Relaxed point defects in Li2Sn2Se3 (P21/c)

Each is one defect in a periodic cell, named by the atoms that it adds and removes. Nearby atoms may have rearranged, and its site needn't be the most stable one. Unless it was free, the lattice is the bulk crystal's, which may come from another functional.

Se in place of one Li atom (Li15Se25Sn16, charge -3), loosely relaxed in r2SCAN+rVV10:
56
Lattice="8.0152 0 7.6451 0 11.0843 0 -10.4464 0 5.434" pbc="T T T"
Se -0.378 2.011 0.329
Li -1.682 8.599 1.121
Li 0.094 4.439 1.426
Sn -2.73 1.91 1.684
Se -4.091 7.089 2.653
Se -2.336 10.582 2.767
Se -0.396 7.616 3.032
Se 1.853 4.967 3.272
Se -1.451 3.522 3.403
Sn -5.805 1.457 3.606
Se 0.971 0.458 3.695
Se 4.119 2.917 4.216
Li -2.483 8.207 4.485
Li -0.597 5.634 4.628
Sn 1.283 9.005 4.554
Li -1.262 0.197 4.913
Sn -5.355 6.885 5.032
Sn 3.326 0.529 5.177
Li 0.49 2.639 5.2
Sn -3.418 3.378 5.223
Se -8.638 5.378 5.186
Se -9.966 9.364 5.277
Se -4.606 9.401 5.812
Se -7.078 1.663 5.991
Se -2.91 5.949 6.026
Sn 3.865 6.997 6.124
Sn 5.833 3.573 6.444
Se -0.701 9.124 6.384
Li -9.15 0.3 6.641
Se -1.568 1.974 6.62
Sn -6.642 4.16 7.024
Se 0.368 5.074 7.01
Se 6.253 6.183 7.213
Sn -8.468 7.169 7.154
Se 4.498 9.399 7.17
Se 1.991 1.543 7.295
Li -3.072 8.374 7.681
Sn 2.805 4.001 7.964
Sn 0.856 7.53 8
Sn -6.011 9.61 8.145
Li -1.29 10.984 8.089
Sn -4.133 2.107 8.19
Li -1.895 5.348 8.233
Li -0.163 2.801 8.66
Se -5.2 7.299 9.205
Se -3.638 10.725 9.259
Se -1.398 7.605 9.544
Sn 3.249 9.572 9.608
Se -2.551 3.572 9.944
Se -0.236 0.454 10.319
Se 1.543 3.907 10.368
Li -2.275 5.834 11.094
Li -3.716 8.528 11.086
Sn 0.13 9.016 11.365
Li -2.553 0.32 11.504
Li -0.732 2.847 11.891

Se in place of one Li atom (Li15Se25Sn16, charge -2, atomic moments summing to 0.7 μB), relaxed in r2SCAN+rVV10:
56
Lattice="8.0152 0 7.6451 0 11.0843 0 -10.4464 0 5.434" pbc="T T T"
Se -0.431 1.998 0.324
Li -1.704 8.544 1.113
Li 1.241 0.263 1.259
Li 0.079 4.374 1.428
Sn -2.756 1.877 1.732
Se -4.087 7.087 2.636
Se -2.314 10.536 2.736
Se -0.32 7.588 3.019
Se 1.885 4.93 3.195
Se -1.424 3.473 3.449
Sn -5.82 1.41 3.671
Se 0.992 0.513 3.762
Li -2.445 8.207 4.44
Se 3.959 3.381 4.503
Li -0.55 5.624 4.644
Sn 1.336 9.031 4.559
Li -1.32 0.202 4.926
Sn -5.335 6.967 5.028
Sn 3.374 0.761 5.191
Sn -3.46 3.472 5.163
Se -8.666 5.348 5.171
Se -9.962 9.297 5.273
Li 0.451 2.622 5.378
Se -4.563 9.456 5.817
Se -2.879 5.981 6.005
Sn 3.835 6.949 6
Se -7.125 1.668 6.053
Sn 5.885 3.568 6.386
Se -0.673 9.109 6.354
Se -1.753 1.957 6.707
Sn -6.653 4.219 6.858
Se 0.428 5.015 7.01
Sn -8.441 7.234 7.068
Se 4.498 9.353 7.076
Se 6.198 6.096 7.171
Se 1.94 1.484 7.36
Li -3.062 8.329 7.651
Sn 2.857 3.913 8.028
Sn 0.883 7.501 7.965
Sn -5.98 9.63 8.147
Li -1.279 10.923 8.12
Sn -4.127 2.119 8.235
Li -1.843 5.342 8.201
Li -0.144 2.783 8.662
Se -5.177 7.278 9.136
Se -3.637 10.728 9.291
Se -1.358 7.612 9.52
Sn 3.262 9.557 9.525
Se -2.527 3.577 9.942
Se -0.248 0.461 10.356
Se 1.556 3.868 10.417
Li -3.76 8.552 11.036
Li -2.28 5.865 11.062
Sn 0.152 9.023 11.344
Li -2.575 0.276 11.533
Li -0.733 2.798 11.872

Li in place of one Se atom (Li17Se23Sn16, charge +1), loosely relaxed in r2SCAN+rVV10:
56
Lattice="8.0152 0 7.6451 0 11.0843 0 -10.4464 0 5.434" pbc="T T T"
Li -1.994 7.931 1.132
Li -0.466 5.314 1.738
Li -0.109 10.419 1.75
Sn -2.73 2.011 1.886
Li 1.026 2.862 1.864
Se -4.084 7.17 2.577
Li 2.832 0.622 2.726
Se -2.324 10.635 2.859
Se -0.052 7.516 3.037
Sn -5.835 1.541 3.474
Se -1.083 3.514 3.499
Se 2.666 2.978 3.824
Li -2.328 8.215 4.333
Sn 1.474 9.444 4.342
Li -0.562 5.76 4.798
Sn -3.357 3.649 5.023
Sn -5.312 7.088 4.977
Se -9.822 8.979 5.203
Li -2.443 10.986 5.368
Li 0.596 2.862 5.489
Sn 3.996 1.307 5.561
Sn 3.355 7.427 5.702
Se -4.502 9.514 5.843
Se -7.084 1.631 5.907
Se -2.887 6.117 5.983
Se -8.547 5.002 6.113
Se -0.505 9.266 6.206
Sn 5.91 3.652 6.39
Se -1.918 2.022 6.706
Sn -8.223 7.537 6.94
Se 4.67 9.387 7.012
Sn -6.237 3.849 7.149
Se 0.358 5.071 7.055
Se 6.572 5.97 7.199
Se 2.08 1.659 7.375
Li -2.736 8.445 7.592
Se 7.412 1.847 7.843
Li -0.56 0.063 7.866
Sn 0.924 7.618 7.854
Sn 2.766 4.238 8.172
Li -2.066 5.443 8.283
Sn -5.629 9.645 8.304
Sn -3.949 1.833 8.432
Li -0.23 3.019 8.725
Se -5.255 7.172 9.093
Sn 3.31 9.638 9.335
Se -3.233 10.462 9.255
Se -1.135 7.518 9.596
Se -2.591 3.596 9.998
Se -0.261 0.56 10.296
Se 1.399 4.035 10.518
Li -3.659 8.058 11.006
Sn 0.336 9.165 11.219
Li -1.541 5.752 11.491
Li -2.542 0.028 11.592
Li -0.77 2.717 11.863

Li in place of one Se atom (Li17Se23Sn16, charge +3), loosely relaxed in r2SCAN+rVV10:
56
Lattice="8.0152 0 7.6451 0 11.0843 0 -10.4464 0 5.434" pbc="T T T"
Li -1.957 7.786 1.305
Li -0.587 5.24 1.717
Li 1.203 2.866 2.04
Sn -2.674 1.999 2.057
Se -4.09 7.065 2.616
Se -0.056 7.407 3.105
Se -2.123 10.599 3.082
Se -1.051 3.527 3.55
Sn -5.722 1.469 3.725
Sn 0.438 9.948 3.887
Se 2.726 3.782 3.994
Li -2.424 8.101 4.43
Li -0.526 5.765 4.955
Sn -5.345 6.98 5.047
Sn 3.776 1.584 5.062
Sn -3.298 3.632 5.125
Se -9.616 9.185 5.37
Li 0.619 2.964 5.536
Li -2.653 10.941 5.653
Se -8.712 5.007 6.02
Se -4.735 9.459 5.962
Se -7.051 1.716 6.106
Se -2.881 6.109 6.067
Sn 4.051 6.945 6.127
Sn 5.963 3.46 6.347
Se -0.587 9.245 6.266
Li -8.005 10.64 6.748
Se -1.829 2.015 6.772
Se 6.429 5.957 7.121
Sn -8.23 7.409 7.062
Se 4.791 9.382 7.109
Se 2.141 1.623 7.198
Sn -6.267 4.077 7.154
Se 0.463 5.109 7.19
Li -0.029 0.193 7.69
Li -2.863 8.485 7.688
Se 7.434 1.871 7.929
Sn 0.986 7.644 7.875
Sn 2.842 4.08 8.212
Li -2.013 5.433 8.346
Li 6.723 10.526 8.286
Sn -3.926 1.976 8.413
Sn -5.809 9.614 8.506
Li -0.14 2.959 8.805
Se -5.096 7.151 9.202
Se -3.409 10.579 9.291
Sn 3.299 9.492 9.37
Se -1.151 7.594 9.573
Se -2.437 3.549 10.093
Se -0.044 0.496 10.251
Se 1.555 3.926 10.58
Li -3.452 8.321 10.961
Sn 0.42 9.087 11.199
Li -2.276 0.306 11.391
Li -1.541 5.756 11.371
Li -0.563 2.816 11.913

Li in place of one Se atom (Li17Se23Sn16, charge -1), loosely relaxed in r2SCAN+rVV10:
56
Lattice="8.0152 0 7.6451 0 11.0843 0 -10.4464 0 5.434" pbc="T T T"
Se 0.126 1.273 0.74
Li -1.926 7.959 1.107
Li -0.921 5.386 1.546
Sn -2.374 1.708 1.632
Li 0.037 10.048 1.957
Li 0.778 3.249 2.07
Li 2.237 0.988 2.297
Se -3.985 7.074 2.631
Se -0.132 7.333 2.91
Se -2.212 10.486 3.036
Sn -5.692 1.512 3.324
Se -1.303 3.547 3.402
Se 2.572 3.23 3.755
Sn 1.914 10.044 4.29
Li -2.107 8.147 4.369
Li -0.439 5.693 4.735
Sn -3.445 3.671 5.046
Sn -5.215 6.99 5.03
Se -9.782 8.763 5.123
Sn 3.7 1.252 5.343
Li 0.413 2.784 5.432
Li -2.436 10.948 5.475
Sn 3.365 7.88 5.628
Se -4.528 9.49 5.821
Se -6.596 1.59 5.885
Se -8.78 4.925 5.91
Se -2.759 6.109 6.054
Se -0.3 9.335 6.136
Se -2.015 2.061 6.742
Sn 5.971 3.518 6.671
Sn -6.381 3.998 7.021
Se 0.458 5.082 7.015
Se 6.065 6.087 6.962
Sn -8.304 7.411 7.001
Se 4.803 9.594 7.174
Se 1.888 1.625 7.315
Li -2.847 8.444 7.636
Sn 1.016 7.667 7.807
Li -0.725 11.056 7.953
Sn 2.786 4.074 8.058
Sn -5.777 9.748 8.216
Li -1.851 5.341 8.339
Sn -4.045 2.061 8.607
Li -0.198 2.885 8.736
Se -5.251 7.323 9.102
Se -3.375 10.61 9.275
Se -1.213 7.556 9.472
Sn 3.437 9.59 9.535
Se -2.446 3.538 10.199
Se -0.158 0.431 10.363
Se 1.465 3.979 10.418
Li -3.742 8.277 10.976
Sn 0.376 8.963 11.161
Li -1.947 5.976 11.522
Li -2.418 11.057 11.684
Li -0.676 2.567 12.085

Li in place of one Se atom (Li17Se23Sn16, charge +2, atomic moments summing to 0.5 μB), loosely relaxed in r2SCAN+rVV10:
56
Lattice="8.0152 0 7.6451 0 11.0843 0 -10.4464 0 5.434" pbc="T T T"
Li -1.825 8.146 1.23
Li -0.289 10.763 1.396
Li -0.631 5.355 1.733
Sn -2.78 1.99 1.92
Li 0.926 2.929 1.884
Se -3.987 7.144 2.574
Se -2.233 10.635 2.91
Se 0.038 7.463 3.116
Sn -5.86 1.487 3.466
Se -1.136 3.52 3.483
Se 2.619 2.928 3.783
Li -2.296 8.186 4.384
Sn 1.516 9.194 4.597
Li -0.584 5.704 4.824
Sn -5.299 7.024 4.942
Sn -3.354 3.602 5.072
Se -9.859 9.054 5.236
Li -2.459 10.959 5.439
Sn 3.979 1.279 5.51
Li 0.591 2.884 5.469
Se -7.159 1.609 5.848
Se -4.516 9.447 5.857
Se -2.904 6.08 5.991
Sn 3.768 7.166 6.023
Se -8.7 5.005 6.053
Sn 5.85 3.635 6.322
Se -0.525 9.238 6.312
Se -1.869 2.002 6.725
Sn -8.236 7.516 6.89
Sn -6.341 3.852 7.063
Se 0.378 5.073 7.073
Se 6.38 6.036 7.143
Se 4.706 9.442 7.059
Se 2.094 1.649 7.353
Li -2.741 8.432 7.631
Li -0.09 0.203 7.703
Se 7.357 1.916 7.801
Sn 0.925 7.582 7.952
Li -7.523 0.645 8.088
Sn 2.761 4.211 8.21
Li -2.066 5.441 8.276
Sn -5.677 9.601 8.29
Sn -3.946 1.83 8.373
Li -0.259 3.039 8.736
Se -5.262 7.146 9.125
Se -3.32 10.459 9.253
Sn 3.375 9.616 9.423
Se -1.181 7.493 9.639
Se -2.623 3.599 9.98
Se -0.266 0.538 10.2
Se 1.411 4.007 10.531
Li -3.554 8.21 10.911
Sn 0.304 9.179 11.228
Li -2.505 0.117 11.504
Li -1.668 5.741 11.45
Li -0.779 2.761 11.821

Li in place of one Sn atom (Li17Se24Sn15, charge -1), relaxed in r2SCAN+rVV10:
56
Lattice="8.0152 0 7.6451 0 11.0843 0 -10.4464 0 5.434" pbc="T T T"
Li -1.687 8.32 1.171
Li 0.133 10.895 1.554
Li -0.562 5.38 1.703
Sn -2.764 1.952 1.806
Li 1.16 2.832 2.047
Se -3.972 7.162 2.554
Se -2.22 10.576 2.728
Se -0.052 7.49 3.144
Se -1.237 3.58 3.418
Se 0.999 0.506 3.811
Sn -5.771 1.457 3.751
Se 2.726 3.899 3.971
Li -2.259 8.214 4.372
Sn 1.515 9.058 4.643
Sn 3.418 1.457 4.826
Li -0.571 5.733 4.844
Sn -5.306 7.053 4.93
Li -1.329 0.161 5
Sn -3.387 3.588 5.083
Se -9.815 9.141 5.28
Li 0.532 2.772 5.352
Se -4.487 9.467 5.827
Se -8.737 4.981 5.95
Se -2.885 6.047 6.02
Sn 3.928 7.07 6.025
Se -7.033 1.6 6.151
Sn 5.873 3.585 6.177
Se -0.588 9.134 6.389
Se -1.822 1.994 6.718
Li -8.861 7.319 6.727
Sn -6.415 4.122 7.002
Se 4.728 9.454 6.975
Se 0.46 5.054 7.078
Se 6.36 6.048 7.1
Se 2.098 1.635 7.206
Li -2.951 8.331 7.685
Se 7.38 1.951 7.801
Sn 0.945 7.533 8.006
Sn 2.877 4.042 8.122
Li -1.104 10.936 8.112
Sn -5.85 9.657 8.176
Li -1.87 5.374 8.256
Sn -3.971 2.012 8.37
Li -0.055 2.8 8.673
Se -5.222 7.198 9.058
Sn 3.373 9.618 9.333
Se -3.47 10.588 9.253
Se -1.208 7.509 9.658
Se -2.399 3.588 9.989
Se -0.191 0.512 10.38
Se 1.551 3.903 10.499
Li -3.549 8.306 10.998
Sn 0.309 9.104 11.346
Li -1.704 5.732 11.427
Li -2.516 0.093 11.572
Li -0.663 2.821 12.019

Sn in place of one Se atom (Li16Se23Sn17, charge -2), relaxed in r2SCAN+rVV10:
56
Lattice="8.0152 0 7.6451 0 11.0843 0 -10.4464 0 5.434" pbc="T T T"
Li -1.852 8.29 1.188
Li -0.006 10.88 1.588
Li -0.693 5.421 1.71
Sn -3.144 1.896 1.765
Li 1.08 2.83 2.13
Se -3.957 7.187 2.695
Se -2.379 10.516 2.65
Se -0.007 7.616 3.083
Se -0.838 3.842 3.554
Sn -5.862 1.516 3.685
Se 1.062 0.53 3.8
Se 2.902 3.864 3.899
Li -2.414 8.336 4.473
Sn 1.57 9.16 4.723
Sn 3.642 1.465 4.827
Sn -3.131 3.512 4.759
Li -1.291 0.156 4.869
Li -0.55 5.878 4.882
Sn -5.272 7.05 5.04
Se -9.87 9.077 5.226
Li 0.69 2.895 5.321
Se -4.568 9.533 5.905
Se -8.833 5.05 5.991
Se -2.915 6.065 6.02
Sn 3.891 6.855 5.966
Se -7.192 1.601 6.065
Sn 5.827 3.404 6.154
Se -0.583 9.126 6.351
Se -1.727 1.916 6.624
Sn -6.344 4.012 6.868
Sn -8.292 7.522 6.88
Se 4.646 9.268 6.911
Se 0.267 4.926 7.091
Se 6.285 5.927 7.077
Sn 2.591 1.511 7.567
Li -2.894 8.373 7.658
Se 7.298 1.937 7.874
Sn 1.042 7.338 7.928
Li -1.016 10.957 8.023
Sn -3.935 1.958 8.233
Sn 2.699 4.426 8.325
Li -2.045 5.409 8.262
Sn -5.825 9.639 8.309
Li -0.114 2.837 8.745
Se -5.092 7.15 9.08
Sn 3.253 9.61 9.233
Se -3.383 10.572 9.252
Se -1.077 7.475 9.653
Se -2.426 3.544 9.909
Se -0.268 0.537 10.341
Se 1.421 4.021 10.73
Li -3.584 8.205 10.973
Sn 0.364 9.164 11.272
Li -1.747 5.66 11.36
Li -2.593 0.166 11.558
Li -0.805 2.722 11.959

Sn in place of one Se atom (Li16Se23Sn17, charge -1, atomic moments summing to 0.5 μB), loosely relaxed in r2SCAN+rVV10:
56
Lattice="8.0152 0 7.6451 0 11.0843 0 -10.4464 0 5.434" pbc="T T T"
Li -1.813 8.29 1.162
Li 0.085 10.866 1.586
Sn -2.924 1.886 1.723
Li -0.727 5.41 1.713
Li 1.118 2.818 2.115
Se -3.908 7.207 2.684
Se -2.299 10.549 2.679
Se -0.002 7.562 3.093
Se -1.103 3.66 3.43
Sn -5.811 1.533 3.667
Se 1.099 0.533 3.83
Se 2.848 3.886 3.895
Li -2.383 8.346 4.47
Sn 1.548 9.13 4.742
Sn 3.634 1.49 4.804
Li -0.594 5.76 4.792
Li -1.256 0.199 4.913
Sn -3.246 3.521 5.028
Sn -5.298 7.054 4.988
Li 0.641 2.918 5.231
Se -9.856 9.063 5.224
Se -4.566 9.497 5.905
Se -7.142 1.608 6.048
Se -8.861 5.037 5.99
Se -2.905 6.043 6.009
Sn 3.877 6.881 5.981
Sn 5.834 3.445 6.159
Se -0.627 9.148 6.346
Se -1.689 1.944 6.687
Sn -6.388 4.038 6.864
Sn -8.293 7.503 6.885
Se 4.639 9.292 6.926
Se 0.256 4.925 7.045
Se 6.279 5.945 7.088
Sn 2.714 1.596 7.617
Li -2.927 8.368 7.696
Se 7.382 1.913 7.82
Sn 0.998 7.363 7.903
Li -1.13 10.919 8.07
Sn -3.973 1.94 8.29
Sn 2.672 4.485 8.311
Li -2.039 5.405 8.275
Sn -5.862 9.622 8.287
Li -0.137 2.881 8.785
Se -5.115 7.145 9.083
Sn 3.287 9.621 9.269
Se -3.418 10.562 9.264
Se -1.109 7.48 9.635
Se -2.442 3.553 9.934
Se -0.219 0.531 10.32
Se 1.439 4.047 10.725
Li -3.602 8.224 10.961
Sn 0.367 9.149 11.245
Li -1.764 5.68 11.365
Li -2.533 0.138 11.526
Li -0.75 2.726 11.934

Sn in place of one Li atom (Li15Se24Sn17, charge +3), loosely relaxed in r2SCAN+rVV10:
56
Lattice="8.0152 0 7.6451 0 11.0843 0 -10.4464 0 5.434" pbc="T T T"
Li -1.834 8.171 1.068
Li 0.215 10.925 1.467
Sn -2.782 2.073 1.701
Li -0.681 5.299 1.717
Li 1.137 2.856 2.154
Se -2.307 10.559 2.629
Se -0.064 7.481 3.159
Se -1.318 3.516 3.47
Se 1.096 0.493 3.792
Sn -5.788 1.33 3.945
Se 2.698 4.031 4.02
Li -2.462 8.226 4.378
Sn 1.553 8.998 4.795
Sn -1.252 0.255 4.869
Sn 3.633 1.703 4.931
Li -0.506 5.665 4.913
Sn -5.48 7.067 4.896
Sn -3.565 3.673 5.051
Se -9.92 9.045 5.242
Li 0.724 2.937 5.475
Se -4.623 9.454 5.819
Se -2.943 6.112 5.861
Se -8.807 5.005 5.974
Sn 5.972 3.571 6.096
Sn 4.064 6.964 6.053
Se -7.137 1.617 6.289
Se -0.754 9.268 6.281
Se -1.679 1.996 6.741
Sn -8.381 7.488 6.896
Se 6.472 6.007 7.04
Se 4.714 9.495 6.954
Sn -6.421 4.118 7.057
Se 2.228 1.61 7.22
Se 0.489 4.964 7.247
Li -2.995 8.376 7.621
Se 7.407 1.995 7.801
Sn 1.245 7.363 8.071
Sn 2.967 4.022 8.229
Li -2.037 5.463 8.197
Sn -5.937 9.52 8.213
Sn -4.061 1.871 8.287
Li -1.095 10.854 8.273
Li 0.103 2.778 8.898
Se -5.112 7.112 9.092
Sn 3.115 9.785 9.075
Se -3.508 10.532 9.232
Se -1.013 7.555 9.544
Se -2.398 3.529 9.837
Se 3.568 7.18 9.952
Se -0.22 0.563 10.477
Se 1.757 3.871 10.685
Li -3.467 8.211 10.844
Li -1.53 5.698 11.267
Sn 0.291 9.16 11.345
Li -2.656 0.137 11.512
Li -0.662 2.722 12.031

Sn in place of one Li atom (Li15Se24Sn17, charge +1), relaxed in r2SCAN+rVV10:
56
Lattice="8.0152 0 7.6451 0 11.0843 0 -10.4464 0 5.434" pbc="T T T"
Li -1.779 8.352 1.141
Li 0.043 10.848 1.6
Li -0.722 5.432 1.724
Sn -2.81 1.97 1.821
Sn 1.178 2.748 2.111
Se -3.95 7.169 2.54
Se -2.26 10.58 2.712
Se 0.018 7.52 3.104
Se -1.256 3.593 3.465
Sn -5.766 1.494 3.624
Se 1.066 0.433 3.905
Se 2.86 3.917 4.006
Li -2.374 8.297 4.403
Sn 1.554 9.021 4.82
Li -0.532 5.746 4.856
Sn -5.279 7.057 4.917
Li -1.375 0.141 4.994
Sn 3.507 1.38 4.982
Sn -3.435 3.601 5.127
Se -9.856 9.111 5.259
Li 0.503 2.736 5.495
Se -4.553 9.474 5.84
Se -8.68 5.084 5.959
Se -2.867 6.065 5.985
Sn 3.945 7.012 6.046
Se -7.004 1.702 6.087
Sn 5.788 3.676 6.099
Se -0.638 9.084 6.369
Se -1.853 1.978 6.704
Sn -8.28 7.593 6.913
Se 4.647 9.458 6.925
Sn -6.169 4.133 7.03
Se 0.462 5.033 7.071
Se 6.388 6.073 7.118
Se 2.121 1.636 7.287
Se 7.199 1.915 7.645
Li -2.973 8.307 7.681
Sn 0.926 7.504 8.014
Li -1.092 10.908 8.088
Sn 2.875 4.09 8.163
Li -1.887 5.373 8.224
Sn -5.864 9.6 8.216
Sn -3.958 1.919 8.374
Li -0.089 2.826 8.644
Se -5.184 7.138 9.08
Se -3.426 10.526 9.245
Sn 3.324 9.595 9.304
Se -1.203 7.504 9.661
Se -2.456 3.604 9.956
Se -0.206 0.521 10.361
Se 1.495 3.944 10.5
Li -3.593 8.269 10.947
Sn 0.325 9.125 11.276
Li -1.769 5.715 11.373
Li -2.538 0.102 11.491
Li -0.691 2.756 11.826

Sn in place of one Li atom (Li15Se24Sn17, charge +2, atomic moments summing to 0.7 μB), loosely relaxed in r2SCAN+rVV10:
56
Lattice="8.0152 0 7.6451 0 11.0843 0 -10.4464 0 5.434" pbc="T T T"
Li 0.123 10.863 1.513
Li -0.716 5.292 1.709
Sn -2.823 1.951 1.756
Li 1.139 2.794 2.177
Se -2.369 10.387 2.398
Se -0.116 7.464 3.103
Se -1.286 3.464 3.491
Se 1.006 0.492 3.831
Sn -5.75 1.408 3.902
Se 2.726 3.949 4.037
Li -2.404 8.273 4.359
Sn 1.521 9.019 4.715
Sn -1.551 0.31 4.923
Sn 3.567 1.571 4.945
Li -0.492 5.669 4.888
Sn -5.408 7.042 4.857
Sn -3.409 3.592 5.174
Se -9.892 9.048 5.222
Li 0.693 2.865 5.465
Se -4.54 9.45 5.751
Se -2.899 6.1 5.88
Sn 3.994 6.947 5.887
Se -8.797 4.997 6.017
Se -7.101 1.605 6.248
Sn 5.885 3.576 6.227
Se -0.654 9.247 6.324
Se 4.65 9.462 6.693
Sn -8.377 7.489 6.911
Se -1.617 2.269 6.993
Sn -6.384 4.078 7.086
Se 6.388 6.054 7.053
Se 0.492 4.981 7.226
Se 2.226 1.598 7.291
Li -2.89 8.363 7.62
Se 7.383 1.958 7.856
Sn 1.142 7.427 8.029
Li -1.98 5.376 8.225
Sn -5.847 9.565 8.157
Li -0.987 10.976 8.198
Sn 2.948 4.056 8.257
Sn -3.952 1.989 8.418
Li 6.13 8.179 8.613
Sn 3.165 9.715 8.939
Li 0.068 2.858 8.954
Se -5.066 7.114 8.986
Se -3.416 10.566 9.189
Se -1.023 7.537 9.602
Se 3.606 7.131 9.897
Se -2.432 3.597 10.055
Se -0.184 0.576 10.47
Se 1.707 3.915 10.689
Li -3.528 8.25 10.844
Sn 0.333 9.173 11.33
Li -1.628 5.764 11.382
Li -2.619 0.147 11.516
Li -0.686 2.73 12.049
